Relaxed structures: BaPd2PAs

One point defect at a time was put into BaPd2PAs: P vacancy; As vacancy. The perfect cell has 30 atoms. Its lattice was held, and the atoms relaxed.

BaPd2PAs (I4/mmm), relaxed in r2SCAN (VASP):
{"group": "I4/mmm", "cell": {"a": 4.482, "c": 20.456}, "sites": [["As", "4e", 0, 0, 0.4329], ["Ba", "4e", 0, 0, 0.1272], ["P", "4d", 0, 0.5, 0.25], ["Pd", "4c", 0, 0.5, 0], ["Pd", "4e", 0, 0, 0.2965]]}

BaPd2PAs (I4/mmm), relaxed in PBEsol (Quantum ESPRESSO):
{"group": "I4/mmm", "cell": {"a": 4.424, "c": 20.175}, "sites": [["As", "4e", 0, 0, 0.4311], ["Ba", "4e", 0, 0, 0.1272], ["P", "4d", 0, 0.5, 0.25], ["Pd", "4c", 0, 0.5, 0], ["Pd", "4e", 0, 0, 0.2994]]}

A neutral P vacancy in BaPd2PAs (I4/mmm), 30-atom cell, relaxed in r2SCAN (VASP):
{"group": "F222", "cell": {"a": 6.338, "b": 19.015, "c": 20.456}, "sites": [["As", "8h", 0.25, 0.25, 0.1832], ["As", "16k", 0.2497, 0.0822, 0.8179], ["Ba", "8h", 0.25, 0.25, 0.6242], ["Ba", "16k", 0.2489, 0.0836, 0.3778], ["P", "4a", 0, 0, 0], ["P", "8f", 0, 0.1615, 0.5], ["P", "8f", 0, 0.1697, 0], ["Pd", "8g", 0, 0, 0.2494], ["Pd", "8h", 0.25, 0.25, 0.0444], ["Pd", "16k", 0, 0.1659, 0.7502], ["Pd", "16k", 0.2367, 0.0851, 0.9528]]}

A neutral P vacancy in BaPd2PAs (I4/mmm), 30-atom cell, relaxed in PBEsol (Quantum ESPRESSO):
{"group": "F222", "cell": {"a": 6.257, "b": 18.771, "c": 20.175}, "sites": [["As", "8h", 0.25, 0.25, 0.1811], ["As", "16k", 0.2492, 0.0826, 0.8193], ["Ba", "8h", 0.25, 0.25, 0.6238], ["Ba", "16k", 0.2482, 0.0833, 0.3779], ["P", "4a", 0, 0, 0], ["P", "8f", 0, 0.1623, 0.5], ["P", "8f", 0, 0.1696, 0], ["Pd", "8g", 0, 0, 0.2496], ["Pd", "8h", 0.25, 0.25, 0.0476], ["Pd", "16k", 0.0004, 0.1662, 0.2498], ["Pd", "16k", 0.2392, 0.0845, 0.951]]}

A neutral As vacancy in BaPd2PAs (I4/mmm), 30-atom cell, relaxed in r2SCAN (VASP):
{"group": "Fmm2", "cell": {"a": 6.338, "b": 19.015, "c": 20.456}, "sites": [["As", "4a", 0, 0, 0.5407], ["As", "8c", 0, 0.1726, 0.0692], ["As", "8c", 0, 0.1726, 0.9323], ["Ba", "4a", 0, 0, 0.1253], ["Ba", "4a", 0, 0, 0.8753], ["Ba", "8c", 0, 0.1617, 0.6279], ["Ba", "8c", 0, 0.1621, 0.3753], ["P", "8b", 0.25, 0.25, 0.2507], ["P", "16e", 0.2483, 0.0859, 0.7512], ["Pd", "4a", 0, 0, 0.2874], ["Pd", "4a", 0, 0, 0.7109], ["Pd", "8b", 0.25, 0.25, 0.0018], ["Pd", "8c", 0, 0.1675, 0.2028], ["Pd", "8c", 0, 0.1683, 0.8004], ["Pd", "16e", 0.2266, 0.0835, 0.0008]]}

A neutral As vacancy in BaPd2PAs (I4/mmm), 30-atom cell, relaxed in PBEsol (Quantum ESPRESSO):
{"group": "Fmm2", "cell": {"a": 6.257, "b": 18.771, "c": 20.175}, "sites": [["As", "4a", 0, 0, 0.4453], ["As", "8c", 0, 0.1707, 0.9296], ["As", "8c", 0, 0.1715, 0.0687], ["Ba", "4a", 0, 0, 0.1268], ["Ba", "4a", 0, 0, 0.8736], ["Ba", "8c", 0, 0.1616, 0.6246], ["Ba", "8c", 0, 0.1639, 0.3722], ["P", "8b", 0.25, 0.25, 0.2491], ["P", "16e", 0.2446, 0.0851, 0.2501], ["Pd", "4a", 0, 0, 0.3006], ["Pd", "4a", 0, 0, 0.7106], ["Pd", "8b", 0.25, 0.25, 0.4982], ["Pd", "8c", 0, 0.1673, 0.7986], ["Pd", "8c", 0, 0.1681, 0.1983], ["Pd", "16e", 0.2326, 0.0813, 0.9989]]}
